Relaxed surfaces of Y27Ge53 (C2)

Miller indices refer to the conventional cell with roughly a = 6.9 Å, b = 11.9 Å, c = 43.1 Å, beta = 96.1°. A slab's termination, or an adsorbate's site, needn't be the most stable one. Unless it was free, the lattice is the bulk crystal's, which may come from another functional.

A (001) slab (106 Ge and 54 Y atoms), relaxed in r2SCAN with the first 134 atoms held:
160
Lattice="6.8793 0 0 0.0102 11.9212 0 0 0 58.0387" pbc="T T F"
Y 6.842 0.105 12.328
Y 3.383 1.905 12.325
Y 0.116 3.97 12.327
Y 3.408 6.066 12.328
Y 6.827 7.866 12.325
Y 3.561 9.931 12.327
Ge 5.503 2.387 14.343
Ge 2.766 3.984 14.344
Ge 5.524 5.576 14.341
Ge 2.068 8.348 14.343
Ge 6.21 9.945 14.344
Ge 2.09 11.537 14.341
Ge 4.595 0.005 14.428
Ge 1.16 5.966 14.428
Ge 1.153 1.996 14.508
Ge 4.598 7.957 14.508
Y 3.466 1.988 16.473
Y 6.882 4 16.47
Y 3.438 5.954 16.47
Y 0.032 7.949 16.473
Y 3.447 9.96 16.47
Y 6.882 11.914 16.47
Ge 4.592 0.006 18.583
Ge 2.085 0.417 18.567
Ge 6.199 1.973 18.568
Ge 2.052 3.588 18.564
Ge 4.593 3.982 18.568
Ge 1.158 5.966 18.583
Ge 5.529 6.377 18.567
Ge 2.765 7.933 18.568
Ge 5.497 9.548 18.564
Ge 1.159 9.942 18.568
Y 0.002 0.005 20.661
Y 3.45 1.989 20.656
Y 0.011 3.988 20.659
Y 3.447 5.966 20.661
Y 0.015 7.95 20.656
Y 3.455 9.949 20.659
Ge 4.592 0.017 22.742
Ge 1.15 1.994 22.749
Ge 2.76 3.995 22.748
Ge 1.157 5.977 22.742
Ge 4.595 7.955 22.749
Ge 6.205 9.955 22.748
Ge 5.485 2.403 22.756
Ge 5.53 5.557 22.757
Ge 2.05 8.363 22.756
Ge 2.095 11.518 22.757
Y 6.861 0.006 24.832
Y 3.437 1.995 24.849
Y 0.046 3.992 24.847
Y 3.426 5.967 24.832
Y 6.882 7.956 24.849
Y 3.491 9.952 24.847
Ge 4.579 0.026 26.935
Ge 2.042 0.446 26.928
Ge 6.226 1.977 26.93
Ge 4.616 3.989 26.861
Ge 1.145 5.987 26.935
Ge 5.486 6.407 26.928
Ge 2.792 7.938 26.93
Ge 1.182 9.95 26.861
Ge 2.086 3.628 26.991
Ge 5.53 9.589 26.991
Y 3.511 1.947 29.019
Y 6.794 4.025 29.019
Y 3.462 5.951 29.019
Y 0.076 7.907 29.019
Y 3.36 9.985 29.019
Y 0.027 11.911 29.019
Ge 1.342 2.342 31.047
Ge 4.787 8.303 31.047
Ge 5.708 1.98 31.104
Ge 4.077 3.969 31.111
Ge 1.406 5.539 31.108
Ge 2.274 7.94 31.104
Ge 0.643 9.929 31.111
Ge 4.85 11.5 31.108
Ge 5.738 5.93 31.178
Ge 2.303 11.89 31.178
Y 6.865 0.013 33.206
Y 3.432 1.987 33.189
Y 0.009 3.928 33.192
Y 3.43 5.974 33.206
Y 6.876 7.947 33.189
Y 3.454 9.888 33.192
Ge 4.101 0.009 35.282
Ge 1.362 1.574 35.291
Ge 5.723 1.974 35.297
Ge 2.291 3.969 35.29
Ge 4.835 4.355 35.282
Ge 0.666 5.969 35.282
Ge 4.806 7.535 35.291
Ge 2.288 7.934 35.297
Ge 5.736 9.929 35.29
Ge 1.401 10.316 35.282
Y 3.444 1.978 37.382
Y 6.874 3.96 37.38
Y 3.441 5.956 37.378
Y 0.009 7.939 37.382
Y 3.439 9.921 37.38
Y 6.886 11.917 37.378
Ge 5.732 1.979 39.455
Ge 1.361 2.391 39.474
Ge 4.125 3.946 39.472
Ge 1.396 5.565 39.471
Ge 5.733 5.953 39.471
Ge 2.298 7.94 39.455
Ge 4.805 8.352 39.474
Ge 0.69 9.907 39.472
Ge 4.841 11.526 39.471
Ge 2.298 11.914 39.471
Y 0.002 0.009 41.568
Y 3.453 1.965 41.566
Y 6.86 3.962 41.569
Y 3.447 5.97 41.568
Y 0.018 7.925 41.566
Y 3.425 9.922 41.569
Ge 2.291 3.965 43.531
Ge 5.735 9.925 43.531
Ge 5.734 1.977 43.611
Ge 2.299 7.937 43.611
Ge 4.124 0.001 43.696
Ge 1.373 1.575 43.695
Ge 4.816 4.351 43.698
Ge 0.689 5.962 43.696
Ge 4.818 7.536 43.695
Ge 1.381 10.311 43.698
Y 3.483 2.079 45.713
Y 0.063 3.878 45.712
Y 3.335 5.94 45.711
Y 0.048 8.039 45.713
Y 3.508 9.838 45.712
Y 6.78 11.901 45.711
Ge 4.637 3.979 7.96
Ge 5.721 2.055 9.414
Ge 2.398 3.98 9.366
Ge 5.727 5.902 9.413
Ge 2.275 8.015 9.37
Ge 5.818 9.941 9.395
Ge 2.28 11.865 9.377
Ge 1.186 2.017 10.317
Ge 1.19 5.943 10.322
Ge 4.583 0.025 10.363
Ge 4.589 7.933 10.357
Ge 1.166 9.94 10.604
Ge 4.599 3.98 10.684
Ge 5.73 5.953 47.435
Ge 2.297 11.915 47.358
Ge 5.699 1.956 47.718
Ge 2.302 3.947 47.682
Ge 2.307 7.96 47.676
Ge 5.705 9.952 47.722
Ge 1.163 1.917 48.627
Ge 1.077 5.956 48.645
Ge 1.171 9.99 48.625
Ge 4.617 4.029 48.668
Ge 4.619 7.879 48.663
Ge 4.498 11.916 48.676
Ge 2.258 11.913 50.081

A (010) slab (106 Ge and 54 Y atoms), relaxed in r2SCAN with the first 51 atoms held:
160
Lattice="6.8844 0 0 2.2834 42.7387 0 0 0 26.0691" pbc="T T F"
Y 3.446 4.187 12.043
Ge 6.194 10.455 12.043
Y 3.37 16.691 11.977
Y 5.798 26.047 11.977
Ge 2.974 32.284 12.043
Y 5.722 38.552 12.043
Y 3.442 0 12.081
Ge 6.142 2.028 12.052
Ge 1.14 6.27 12.06
Y 3.436 8.359 12.061
Y 3.452 12.549 12.059
Ge 1.137 14.511 12.061
Ge 1.143 18.704 12.063
Ge 5.692 19.634 12.133
Ge 3.475 23.105 12.133
Ge 8.025 24.035 12.063
Ge 8.031 28.227 12.061
Y 5.716 30.19 12.059
Y 5.731 34.38 12.061
Ge 8.027 36.468 12.06
Ge 3.026 40.711 12.052
Ge 5.487 6.271 12.453
Ge 5.493 14.675 12.463
Ge 3.675 28.063 12.463
Ge 3.681 36.467 12.453
Ge 2.034 2.091 13.606
Ge 7.134 40.647 13.606
Ge 2.039 10.453 13.658
Ge 7.129 32.286 13.658
Y 6.879 4.17 14.039
Ge 4.581 10.452 14.046
Y 6.984 16.694 14.037
Ge 4.584 21.369 14.048
Y 2.183 26.045 14.037
Ge 4.587 32.287 14.046
Y 2.289 38.569 14.039
Y 0 0 14.127
Ge 4.563 2.158 14.063
Ge 2.748 6.263 14.069
Y 6.878 8.363 14.054
Y 6.871 12.546 14.068
Ge 2.735 14.678 14.055
Ge 4.584 18.349 14.051
Ge 2.369 19.636 14.052
Ge 6.799 23.102 14.052
Ge 4.584 24.389 14.051
Ge 6.433 28.061 14.055
Y 2.297 30.192 14.068
Y 2.29 34.376 14.054
Ge 6.42 36.476 14.069
Ge 4.605 40.58 14.063
Ge 5.689 2.071 7.823
Ge 5.708 10.458 7.845
Ge 1.232 18.158 7.817
Ge 7.935 24.581 7.817
Ge 3.459 32.281 7.845
Ge 3.479 40.668 7.823
Ge 1.307 2.116 7.896
Ge 5.613 6.262 7.907
Ge 1.331 10.47 7.899
Ge 6.147 19.689 7.916
Ge 3.021 23.049 7.916
Ge 7.837 32.269 7.899
Ge 3.555 36.476 7.907
Ge 7.861 40.622 7.896
Ge 5.693 14.68 7.956
Ge 3.475 28.059 7.956
Y 3.53 4.127 8.229
Y 3.533 8.42 8.249
Y 5.635 34.319 8.249
Y 5.638 38.611 8.229
Y 3.442 0 8.283
Y 3.542 12.495 8.264
Y 3.654 16.842 8.254
Y 5.514 25.896 8.254
Y 5.626 30.243 8.264
Ge 1.142 21.369 8.842
Ge 2.097 6.261 9.641
Ge 7.071 36.478 9.641
Ge 2.142 14.71 9.675
Ge 7.026 28.028 9.675
Y 0 0 9.881
Y 6.892 12.585 9.936
Ge 2.263 19.296 9.887
Ge 6.905 23.443 9.887
Y 2.276 30.154 9.936
Y 6.833 4.218 10.01
Y 6.868 8.321 9.958
Y 2.3 34.418 9.958
Y 2.335 38.521 10.01
Ge 4.606 2.101 10.093
Ge 4.572 6.283 10.111
Ge 4.637 10.443 10.116
Ge 4.597 14.571 10.124
Y 6.875 16.723 10.065
Ge 4.739 18.799 10.053
Ge 4.428 23.94 10.053
Y 2.293 26.016 10.065
Ge 4.57 28.168 10.124
Ge 4.531 32.296 10.116
Ge 4.596 36.456 10.111
Ge 4.562 40.638 10.093
Ge 2.077 2.098 10.34
Ge 2.1 10.458 10.346
Ge 7.068 32.281 10.346
Ge 7.091 40.641 10.34
Ge 5.53 6.264 15.752
Ge 5.559 14.616 15.78
Ge 3.609 28.123 15.78
Ge 3.637 36.475 15.752
Ge 1.156 2.105 15.972
Ge 1.185 6.272 15.991
Ge 1.146 10.429 15.999
Ge 1.197 14.571 16.029
Ge 7.97 28.168 16.029
Ge 8.022 32.309 15.999
Ge 7.983 36.467 15.991
Ge 8.012 40.633 15.972
Y 3.442 0 16.099
Y 3.428 8.396 16.145
Y 3.418 12.479 16.118
Y 3.464 16.66 16.122
Ge 1.176 18.654 16.05
Ge 7.992 24.084 16.05
Y 5.704 26.079 16.122
Y 5.75 30.259 16.118
Y 5.739 34.342 16.145
Y 3.422 4.146 16.168
Ge 5.625 19.29 16.153
Ge 3.543 23.448 16.153
Y 5.745 38.593 16.168
Ge 5.55 2.087 16.413
Ge 5.563 10.442 16.44
Ge 3.605 32.297 16.44
Ge 3.618 40.652 16.413
Y 6.991 4.215 17.847
Y 2.177 38.524 17.847
Y 0 0 17.854
Y 6.975 8.292 17.864
Y 6.986 12.571 17.879
Y 6.846 16.649 17.913
Y 2.322 26.09 17.913
Y 2.182 30.168 17.879
Y 2.192 34.447 17.864
Ge 2.185 2.039 18.186
Ge 4.768 6.246 18.203
Ge 2.171 10.431 18.21
Ge 4.751 14.466 18.221
Ge 4.416 28.273 18.221
Ge 6.997 32.308 18.21
Ge 4.4 36.493 18.203
Ge 6.982 40.7 18.186
Ge 2.265 6.261 18.265
Ge 2.272 14.701 18.295
Ge 2.217 18.414 18.348
Ge 4.621 18.472 18.297
Ge 4.547 24.267 18.297
Ge 6.951 24.325 18.348
Ge 6.896 28.038 18.295
Ge 6.903 36.478 18.265

A (001) slab (53 Ge and 27 Y atoms), relaxed in r2SCAN with the first 64 atoms held:
80
Lattice="6.8793 0 0 3.4346 5.9606 0 0 0 56.3065" pbc="T T F"
Y 6.77 0.021 12.328
Y 3.497 2.083 12.327
Y 6.917 3.882 12.325
Ge 1.371 1.61 14.341
Ge 4.808 4.385 14.344
Ge 7.558 5.959 14.343
Ge 9.169 3.984 14.428
Ge 5.725 1.996 14.508
Y 3.415 1.999 16.47
Y 6.887 3.996 16.473
Y 3.437 5.951 16.47
Ge 2.288 0.007 18.568
Ge 4.83 0.396 18.568
Ge 7.559 2.014 18.567
Ge 4.795 3.569 18.564
Ge 9.167 3.982 18.583
Y 6.876 0.005 20.661
Y 3.429 2 20.659
Y 6.878 3.982 20.656
Ge 5.726 1.992 22.749
Ge 9.157 3.987 22.742
Ge 4.796 4.386 22.748
Ge 1.391 1.606 22.757
Ge 7.536 5.952 22.756
Y 3.444 2.033 24.847
Y 6.866 3.974 24.849
Y 10.299 5.948 24.832
Ge 2.293 0.031 26.861
Ge 4.84 0.421 26.93
Ge 7.512 1.992 26.928
Ge 9.143 3.981 26.935
Ge 4.777 3.619 26.991
Y 0.017 0.01 29.019
Y 3.35 1.936 29.019
Y 6.945 4.014 29.019
Ge 5.52 2.332 31.047
Ge 2.782 3.983 31.108
Ge 5.476 5.514 31.111
Ge 8.014 5.934 31.104
Ge 1.172 1.972 31.178
Y 3.481 1.969 33.192
Y 6.871 3.965 33.189
Y 10.296 5.955 33.206
Ge 2.085 0.403 35.282
Ge 6.195 1.966 35.291
Ge 8.919 3.558 35.282
Ge 4.584 3.967 35.29
Ge 8.027 5.944 35.297
Y 3.445 1.973 37.38
Y 6.885 3.971 37.382
Y 3.437 5.955 37.378
Ge 1.149 1.979 39.471
Ge 5.487 2.373 39.474
Ge 2.754 3.988 39.471
Ge 5.519 5.544 39.472
Ge 8.027 5.955 39.455
Y 6.872 0.007 41.568
Y 3.437 1.961 41.569
Y 6.901 3.973 41.566
Ge 4.588 3.964 43.531
Ge 8.029 5.955 43.611
Ge 2.079 0.384 43.698
Ge 6.2 1.976 43.695
Ge 8.937 3.574 43.696
Ge 2.291 0.007 7.87
Ge 4.498 0.006 9.301
Ge 1.186 1.92 9.301
Ge 4.623 4.055 9.303
Ge 5.728 1.993 10.251
Ge 9.167 3.981 10.255
Ge 2.291 0.007 10.629
Y 3.501 1.991 45.752
Y 6.843 4.013 45.754
Y 3.422 5.9 45.753
Ge 1.151 1.981 47.495
Ge 4.588 3.968 47.622
Ge 8.027 5.956 47.614
Ge 2.286 0.02 48.597
Ge 5.765 1.981 48.598
Ge 2.278 3.946 48.598

A (11-2) slab (106 Ge and 54 Y atoms), relaxed in r2SCAN with the first 75 atoms held:
160
Lattice="6.8793 0 0 -2.292 43.4696 0 0 0 29.11" pbc="T T F"
Ge -1.141 25.066 11.859
Ge 2.291 14.991 12.011
Y 3.432 4.463 12.068
Ge 2.3 37.3 12.097
Y 1.259 26.694 12.168
Ge -0.25 41.495 12.438
Ge 5.723 6.533 12.465
Y 0.063 17.12 12.495
Ge 3.908 28.68 12.523
Ge -0.207 37.239 12.512
Y 4.569 39.354 12.489
Y 3.444 8.584 12.842
Ge 1.361 10.716 12.817
Ge 2.296 19.114 12.772
Ge 1.362 6.453 12.857
Ge 4.63 20.043 12.877
Y 1.145 30.773 12.896
Ge 2.287 41.425 12.853
Ge 5.732 10.622 13.219
Y 0.017 -0.002 13.269
Ge -1.143 32.832 13.296
Ge -0.039 23.45 13.51
Y 3.453 12.694 13.619
Ge 2.293 2.117 13.684
Ge 2.294 24.355 13.748
Ge 3.195 32.757 13.683
Y 1.153 34.889 13.672
Y -0.014 4.119 14.011
Ge 5.734 14.707 13.98
Ge 3.903 36.945 14.047
Ge 4.84 1.977 14.055
Ge -0.234 28.387 14.093
Y 4.525 26.316 14.198
Y 3.483 16.793 14.264
Ge 4.101 6.159 14.394
Ge 1.373 14.716 14.39
Y 1.189 39.008 14.433
Ge 2.296 28.478 14.507
Ge 5.735 18.746 14.727
Y -0.004 8.217 14.79
Ge -1.12 40.987 14.804
Y 4.609 30.409 14.874
Ge 1.188 19.653 14.964
Ge 2.288 10.275 15.175
Ge 3.228 41.05 15.182
Y 1.058 43.116 15.163
Ge 0.462 32.466 15.272
Y 0.002 12.34 15.542
Ge 0.632 1.693 15.6
Ge 4.83 10.203 15.557
Ge 3.402 23.063 15.599
Y 4.593 34.522 15.637
Ge -0.252 36.662 15.614
Ge -1.144 23.997 15.702
Ge 4.124 14.43 15.938
Y 3.444 3.731 16.02
Ge 1.391 5.864 15.981
Y 1.106 25.99 15.969
Ge 2.292 36.58 16.014
Y -0.109 16.407 16.327
Ge 5.726 5.801 16.363
Ge -1.142 28.036 16.45
Y 4.579 38.646 16.396
Ge 2.293 18.04 16.617
Y 3.429 7.855 16.753
Ge 4.506 19.306 16.849
Ge 3.222 27.88 16.817
Y 1.136 30.042 16.835
Ge 3.227 32.18 16.801
Ge 0.49 40.688 16.794
Ge 0.68 9.909 17.148
Ge 4.777 1.333 17.187
Ge 2.29 21.009 17.166
Ge -1.145 32.122 17.208
Y -2.226 42.737 17.206
Ge -1.104 25.81 7.62
Ge 3.367 25.91 7.575
Y 1.114 27.537 8.334
Ge 3.429 29.468 8.343
Ge -0.986 29.68 8.463
Y 1.255 31.476 9.155
Ge 3.335 33.618 9.211
Ge -0.11 24.705 9.605
Ge 2.324 25.225 9.765
Y 1.244 35.649 9.924
Ge 3.43 37.769 9.905
Ge 1.043 15.391 10.02
Y 4.622 27.141 10.128
Ge -0.957 37.694 10.067
Ge 4.647 6.847 10.239
Y 0.04 4.869 10.439
Ge 2.145 6.876 10.418
Y 3.158 17.486 10.538
Ge 5.622 18.893 10.543
Ge 1.168 19.675 10.585
Ge 2.355 29.152 10.601
Y 1.237 39.65 10.692
Ge 3.385 41.832 10.744
Ge -0.172 29.085 10.839
Y 4.567 31.234 10.909
Ge -0.171 33.3 10.944
Y -0.08 8.846 11.043
Ge 4.667 11.002 11.085
Ge -0.761 21.32 11.061
Ge 1.249 2.289 11.331
Ge 2.3 33.22 11.386
Y 3.552 0.407 11.541
Ge 5.623 2.471 11.566
Ge 3.487 23.948 11.564
Y 4.58 35.246 11.616
Y -0.078 13.104 11.702
Ge 4.723 15.162 11.701
Ge 2.286 1.313 17.541
Y 3.409 11.951 17.499
Ge 1.341 14.066 17.643
Y 1.124 34.177 17.698
Ge 5.71 13.854 17.883
Ge 2.386 23.751 17.852
Y 4.648 25.546 17.893
Ge -1.154 36.209 17.923
Y 0.031 3.402 17.982
Ge -0.01 23.8 17.978
Ge 2.286 5.422 18.306
Y 3.441 15.978 18.357
Ge 3.259 36.143 18.367
Y 1.08 38.203 18.444
Ge 3.188 40.391 18.451
Ge -0.062 27.559 18.559
Y 4.66 29.766 18.612
Ge 4.748 5.319 18.719
Ge 5.691 18.003 18.664
Ge -1.143 40.312 18.678
Y 0.017 7.414 18.809
Ge 4.799 9.575 18.796
Ge 1.262 18.557 18.863
Ge 2.259 9.496 19.012
Ge 2.471 31.699 19.236
Y 1.116 42.372 19.193
Ge -0.025 31.687 19.409
Y 4.66 33.77 19.371
Y 0.002 11.587 19.509
Ge 5.692 1.135 19.601
Ge 1.242 0.894 19.8
Y 3.343 2.915 19.86
Ge 2.159 13.582 20.094
Y 0.028 15.673 20.063
Ge -0.142 35.822 20.107
Ge 4.666 13.725 20.212
Y 4.658 37.992 20.162
Ge 1.249 5.038 20.47
Y 3.353 7.203 20.502
Ge 2.254 17.361 20.824
Ge 2.398 39.86 20.826
Ge 4.668 17.343 20.879
Ge -0.108 39.992 20.935
Y 4.442 41.979 20.86
Y 3.456 11.153 21.119
Ge 5.581 9.15 21.212
Ge 1.211 9.205 21.27
Ge 4.545 0.452 21.57

A (11-2) slab (159 Ge and 81 Y atoms), relaxed in r2SCAN with the first 75 atoms held:
240
Lattice="6.8793 0 0 -2.292 43.4696 0 0 0 34.9704" pbc="T T F"
Y -0.004 8.217 14.79
Ge -1.12 40.987 14.804
Y 4.609 30.409 14.874
Ge 1.188 19.653 14.964
Ge 2.288 10.275 15.175
Ge 3.228 41.05 15.182
Y 1.058 43.116 15.163
Ge 0.462 32.466 15.272
Y 0.002 12.34 15.542
Ge 0.632 1.693 15.6
Ge 4.83 10.203 15.557
Ge 3.402 23.063 15.599
Y 4.593 34.522 15.637
Ge -0.252 36.662 15.614
Ge -1.144 23.997 15.702
Ge 4.124 14.43 15.938
Y 3.444 3.731 16.02
Ge 1.391 5.864 15.981
Y 1.106 25.99 15.969
Ge 2.292 36.58 16.014
Y -0.109 16.407 16.327
Ge 5.726 5.801 16.363
Ge -1.142 28.036 16.45
Y 4.579 38.646 16.396
Ge 2.293 18.04 16.617
Y 3.429 7.855 16.753
Ge 4.506 19.306 16.849
Ge 3.222 27.88 16.817
Y 1.136 30.042 16.835
Ge 3.227 32.18 16.801
Ge 0.49 40.688 16.794
Ge 0.68 9.909 17.148
Ge 4.777 1.333 17.187
Ge 2.29 21.009 17.166
Ge -1.145 32.122 17.208
Y -2.226 42.737 17.206
Y 3.415 11.973 17.516
Ge 1.371 14.137 17.522
Ge 0.079 22.715 17.485
Ge 2.263 1.322 17.554
Y 1.145 34.164 17.588
Ge 2.293 23.978 17.719
Y -0.013 3.374 17.928
Ge 5.725 13.903 17.871
Y 4.693 25.606 18.029
Ge -1.145 36.212 17.957
Ge 2.278 5.444 18.326
Y 1.124 38.266 18.349
Ge 3.184 40.406 18.299
Y 3.497 16.032 18.355
Ge 0.463 27.592 18.383
Ge 3.228 36.15 18.373
Ge 5.73 18.025 18.633
Ge 4.796 5.365 18.717
Y -0.001 7.495 18.702
Ge 4.795 9.627 18.678
Ge 1.186 18.955 18.737
Ge -1.158 40.337 18.713
Y 4.58 29.685 18.756
Ge 2.288 9.534 19.08
Y 1.159 42.379 19.129
Ge 2.291 31.744 19.157
Ge 3.396 22.362 19.371
Ge 5.728 1.028 19.544
Y 0.008 11.606 19.479
Ge -0.25 31.669 19.544
Y 4.588 33.801 19.532
Ge -1.15 23.267 19.608
Ge 2.289 13.618 19.841
Ge 1.395 0.889 19.915
Y 3.42 3.031 19.872
Ge 0.458 35.856 19.907
Ge 3.2 27.299 19.953
Y 0.038 15.704 20.124
Y 1.08 25.227 20.059
Ge -1.096 25.835 7.632
Ge 3.372 25.89 7.611
Y 1.128 27.535 8.352
Ge 3.427 29.475 8.364
Ge -0.981 29.63 8.501
Y 1.254 31.46 9.176
Ge 3.342 33.605 9.239
Ge -0.098 24.693 9.589
Ge 2.326 25.203 9.793
Ge 3.42 37.743 9.921
Ge 1.017 15.421 9.96
Y 1.257 35.665 9.952
Ge -0.955 37.729 9.995
Y 4.634 27.115 10.171
Ge 4.66 6.813 10.282
Ge 5.712 18.688 10.344
Ge 2.15 6.923 10.364
Y 0.037 4.9 10.465
Y 3.146 17.491 10.536
Ge 1.16 19.737 10.625
Ge 2.363 29.138 10.621
Y 1.248 39.635 10.703
Ge 3.346 41.838 10.744
Ge -0.171 29.081 10.886
Y 4.565 31.237 10.911
Ge -0.189 33.311 10.895
Ge -0.922 21.192 11.031
Y -0.092 8.824 11.051
Ge 4.673 10.997 11.092
Ge 1.259 2.283 11.302
Ge 2.275 33.219 11.405
Y 3.564 0.418 11.535
Ge 5.625 2.488 11.523
Ge 3.476 23.898 11.585
Y 4.585 35.252 11.604
Y -0.116 13.105 11.678
Ge 4.677 15.142 11.709
Ge 2.246 14.909 11.93
Ge -1.131 24.96 11.853
Y 3.44 4.463 12.054
Y 1.243 26.699 12.181
Ge 2.372 37.307 12.161
Ge -0.175 37.272 12.393
Y 4.591 39.437 12.368
Y 0.005 17.09 12.494
Ge 3.957 28.73 12.526
Ge -0.147 41.518 12.505
Ge 5.666 6.554 12.565
Ge 4.679 19.61 12.649
Y 3.453 8.643 12.725
Ge 1.349 6.475 12.763
Ge 1.313 10.723 12.813
Ge 2.238 19.069 12.808
Y 1.142 30.785 12.937
Ge 2.313 41.385 12.895
Y 0.013 0.005 13.141
Ge 5.739 10.618 13.24
Ge -1.158 32.864 13.248
Ge -0.036 23.381 13.496
Y 3.484 12.637 13.578
Ge 2.29 2.169 13.665
Ge 3.214 32.767 13.703
Y 1.14 34.9 13.698
Ge 2.275 24.372 13.753
Ge 4.841 1.996 13.966
Y -0.013 4.122 14.048
Ge 5.705 14.689 13.969
Ge 4.009 36.959 14.02
Ge -0.229 28.388 14.112
Y 4.535 26.298 14.185
Ge 1.333 14.703 14.3
Y 3.479 16.788 14.294
Ge 3.985 6.176 14.395
Ge 2.304 28.477 14.49
Y 1.177 38.987 14.457
Ge 5.75 18.693 14.727
Ge 0.679 5.059 20.257
Ge 4.809 13.612 20.268
Y 4.618 37.912 20.294
Ge -1.164 27.399 20.434
Y 3.416 7.106 20.647
Ge 2.323 17.708 20.616
Y 1.15 29.348 20.712
Ge 2.338 39.891 20.683
Ge 4.678 18.64 20.883
Ge -0.211 39.95 21.011
Y 4.495 42.019 20.984
Ge 5.664 9.151 21.064
Ge 4.002 31.383 21.156
Ge 1.333 9.112 21.359
Y 3.418 11.225 21.384
Ge 4.082 0.615 21.486
Ge 0.01 22.299 21.528
Y 1.127 33.434 21.478
Ge 3.19 35.58 21.472
Ge 2.411 22.865 21.573
Ge 0.687 13.309 21.802
Y 0.024 2.64 21.868
Ge 4.802 4.759 21.877
Y 4.531 24.939 21.928
Ge -1.179 35.489 21.927
Y 3.335 15.289 22.193
Y 1.104 37.568 22.237
Ge 2.296 4.679 22.301
Ge 2.253 26.964 22.287
Ge 5.726 16.968 22.482
Y 0.009 6.748 22.589
Ge 1.047 18.202 22.735
Ge -0.808 20.222 22.73
Ge 4.07 39.593 22.687
Ge -0.216 26.803 22.757
Y 4.572 28.923 22.821
Ge -0.196 31.084 22.786
Ge 1.381 0.266 23.025
Ge 3.891 8.775 23.023
Ge 2.354 31.044 23.014
Y 1.217 41.613 23
Y -0.053 10.833 23.347
Ge 5.756 0.191 23.38
Ge 4.771 12.941 23.455
Y 4.56 33.106 23.573
Ge 2.255 12.755 23.75
Ge 3.421 22.648 23.841
Ge -1.039 22.694 23.836
Y 1.252 24.499 23.772
Ge 2.252 35.126 23.771
Y 3.506 2.316 23.853
Ge 5.761 4.318 24.17
Y -0.011 14.854 24.196
Ge -0.203 35.059 24.272
Y 4.512 37.114 24.316
Ge -0.246 39.304 24.308
Ge 3.36 26.522 24.415
Ge 2.233 16.89 24.532
Y 1.229 28.716 24.478
Ge 2.324 39.233 24.514
Ge 1.331 4.204 24.66
Y 3.446 6.298 24.691
Ge 1.316 8.46 24.653
Ge 4.685 17.339 24.74
Ge 5.63 8.402 24.824
Y 4.553 41.286 25.07
Ge -0.975 30.62 25.183
Y 1.221 32.684 25.213
Ge 3.4 30.642 25.263
Y 3.414 10.481 25.379
Ge -0.04 43.431 25.379
Ge 2.386 43.287 25.637
Y -0.08 1.802 25.72
Ge 5.583 12.483 25.917
Y 3.452 14.534 25.92
Ge 3.3 34.754 25.944
Y 1.218 36.924 26.012
Ge 1.206 12.593 26.067
Ge 4.681 3.928 26.314
Y -0.106 6.124 26.356
Ge 1.222 16.212 26.73
Ge 5.682 16.192 26.699
Ge -1.044 38.799 26.68
Y 1.016 40.885 26.704
Ge 3.325 38.919 26.792
Y -0.02 10.038 26.953
Ge 2.116 8.049 27.061
Ge 4.629 8.097 27.112
Ge -1.135 42.9 27.42
